Orthorhombic AuInOS from first principles

AuInOS was built from TlInOS (Pmm2; itself a randomly generated crystal) by replacing Tl by Au.

PBE: plane-wave DFT (Quantum ESPRESSO), gave the structure
MACE-MPA-0: machine-learned potential, relaxed for itself

Computing times, on virtual CPUs of a shared server
Method | k-points | One run
PBE (Quantum ESPRESSO) | 10×9×5 | 2.5 min on 4 CPUs
r2SCAN (VASP) | 10×9×5 | not given
MACE-MPA-0 | n/a | under 1 s on 1 CPU
One run is the wall time to compute the 4-atom cell from scratch, at fixed geometry with those k-points, plus any analysis of its bands, orbitals and charges, which differs between methods.

The cell's proportions changed by 29% as it relaxed. A machine-learned potential finds that this structure, once disturbed, distorts and gains at least 187 meV per atom. The density of states is a broadened average over interpolated bands, and can be 20% or more from the value at the Fermi level itself. The formation energy's elemental references include the S8 molecule. The Fermi velocity is from interpolated bands, which at times puts it 10 to 20% too low.

The crystal is orthorhombic (Pmm2). Its primitive cell in POSCAR format:
AuInOS
1.0
3.7798 0 0
0 3.9847 0
0 0 5.5366
O S In Au
1 1 1 1
Direct
0.5 0 0.7942
0 0.5 0.2511
0 0 0.9642
0.5 0.5 0.5204

Method | Formation energy (eV/atom) | Volume per atom (Å³) | Density of states at E_F (states/eV per atom) | Mean Fermi velocity (10⁵ m/s)
PBE | −0.374 | 20.85 | 0.28 | 2.5
MACE-MPA-0 | −0.417 | 20.34 | n/a | n/a

It has no band gap in PBE, and the states at the Fermi level are mainly S p and Au d.

At 0 K, MACE-MPA-0 finds it unstable, with imaginary vibration at the zone centre (down to 119i cm⁻¹).